Relaxed surfaces of La3Ir2B2N3 (I4/mmm)

Miller indices refer to the conventional cell with roughly a = 3.8 Å, c = 20.2 Å. A slab's termination, or an adsorbate's site, needn't be the most stable one. Unless it was free, the lattice is the bulk crystal's, which may come from another functional.

A (001) slab (4 B, 4 Ir, 6 La and 6 N atoms), relaxed in PBEsol with the first 9 atoms held:
20
Lattice="3.8128 0 0 0 3.8128 0 0 0 33.4875" pbc="T T F"
Ir 1.906 0 12.902
Ir 0 1.906 12.902
B 0 0 14.016
La 1.906 1.906 15.432
N 0 0 15.503
La 0 0 17.985
N 1.906 1.906 17.985
N 0 0 20.467
La 1.906 1.906 20.537
La 1.906 1.906 7.889
N 0 0 8.009
N 1.906 1.906 10.269
La 0 0 10.386
B 1.906 1.906 11.772
B 0 0 21.951
Ir 1.906 0 23.081
Ir 0 1.906 23.081
B 1.906 1.906 24.214
La 0 0 25.569
N 1.906 1.906 25.686

A (112) slab (8 B, 8 Ir, 12 La and 12 N atoms), relaxed in PBEsol:
40
Lattice="5.3921 0 0 0 10.5162 0 0 0 25.4927" pbc="T T F"
B 0 5.286 8.193
La 2.696 6.645 8.301
N 0 6.691 8.297
Ir 1.398 3.883 8.854
Ir 3.994 3.883 8.854
La 0 9.079 9.004
N 2.696 8.986 9.101
N 0 0.955 9.539
La 2.696 1.001 9.488
B 0 2.395 9.787
B 2.696 4.644 10.399
N 2.696 6.067 10.797
La 0 5.926 10.872
N 0 8.467 11.32
Ir 1.341 3.174 11.428
Ir 4.051 3.174 11.428
La 2.696 8.446 11.463
N 2.696 0.361 12.016
La 0 0.45 12.109
B 2.696 1.791 12.436
B 0 3.887 13.057
La 2.696 5.227 13.384
N 0 5.317 13.477
La 0 7.748 14.03
Ir 1.355 2.504 14.065
Ir 4.037 2.504 14.065
N 2.696 7.727 14.172
La 2.696 10.268 14.621
N 0 10.127 14.696
B 0 1.034 15.093
B 2.696 3.283 15.706
La 0 4.677 16.005
N 2.696 4.723 15.954
N 0 7.208 16.391
La 2.696 7.115 16.489
Ir 1.298 1.795 16.639
Ir 4.094 1.795 16.639
La 0 9.549 17.192
N 2.696 9.503 17.196
B 2.696 0.392 17.3
